Relaxed structures: Fm-3m Cu(111) on Fm-3m RaF2(111)

3 cells of Cu(111) on 1 of RaF2(111), with [11-2] along [10-1]; the film is strained by +2.8% and +2.8% in the plane and −1.8% along its normal. The learned potential PET-MAD placed the film on the substrate, for up to three pairs of terminations. DFT then relaxed up to 6 Å on each side of the interface, with the rest of the substrate held and the rest of the film rigid, and the same atoms of each slab alone.

The interface (18 Cu, 10 F and 5 Ra atoms), relaxed in r2SCAN+rVV10:
33
Lattice="4.4937 0 0 -2.2469 3.8917 0 0 0 43.2" pbc="T T F"
F 2.235 1.289 7.127
Ra -0.015 2.587 7.882
F 2.237 3.886 8.9
F 0.002 2.597 10.655
Ra 0 0 11.666
F 2.247 1.297 12.583
F 0 0 14.418
Ra 2.247 1.297 15.335
F 0 2.594 16.252
F 2.247 1.297 18.087
Ra 0 2.594 19.007
F 0 0 19.945
F 0.001 2.594 21.733
Ra -2.246 3.891 22.669
F 2.248 1.297 23.535
Cu 2.249 1.298 25.76
Cu 0.002 2.594 25.927
Cu 0 0 25.983
Cu 1.529 0.029 27.877
Cu 3.724 1.316 27.879
Cu 1.51 2.573 27.879
Cu 3.009 0.003 29.886
Cu 0.748 1.305 29.886
Cu -1.489 2.61 29.885
Cu 0.004 0.003 31.895
Cu 2.251 1.3 31.895
Cu 0.004 2.597 31.895
Cu -0.747 1.294 33.893
Cu 1.499 2.591 33.893
Cu -0.747 3.889 33.893
Cu 0.751 1.295 35.879
Cu -1.496 2.592 35.879
Cu 0.751 3.89 35.879

The slab of Fm-3m RaF2(111) alone (10 F and 5 Ra atoms), relaxed in r2SCAN+rVV10:
15
Lattice="4.4937 0 0 -2.2469 3.8917 0 0 0 30.24" pbc="T T F"
F 2.235 1.289 6.9
Ra -0.015 2.587 7.655
F 2.237 3.886 8.673
F 0.002 2.597 10.428
Ra 0 0 11.439
F 2.247 1.297 12.356
F 0 0 14.191
Ra 2.247 1.297 15.108
F 0 2.594 16.025
F 2.247 1.297 17.86
Ra 0 2.595 18.784
F 0 0 19.729
F 0 2.595 21.506
Ra 0.001 0.001 22.445
F 2.248 1.298 23.246

The strained slab of Fm-3m Cu(111) alone (18 Cu atoms), relaxed in r2SCAN+rVV10:
18
Lattice="4.4937 0 0 -2.2469 3.8917 0 0 0 23.04" pbc="T T F"
Cu 0.006 0.007 6.537
Cu 2.253 1.304 6.538
Cu 0.006 2.601 6.538
Cu 1.504 0.006 8.524
Cu -0.743 1.303 8.524
Cu 1.504 2.6 8.523
Cu 3.003 0.006 10.522
Cu 0.757 1.303 10.522
Cu -1.491 2.601 10.522
Cu 0.009 0.006 12.519
Cu 2.255 1.303 12.519
Cu 0.008 2.601 12.519
Cu 1.504 0.001 14.517
Cu -0.743 1.298 14.517
Cu 1.504 2.595 14.517
Cu 3.002 0.002 16.503
Cu 0.756 1.299 16.503
Cu -1.491 2.596 16.503
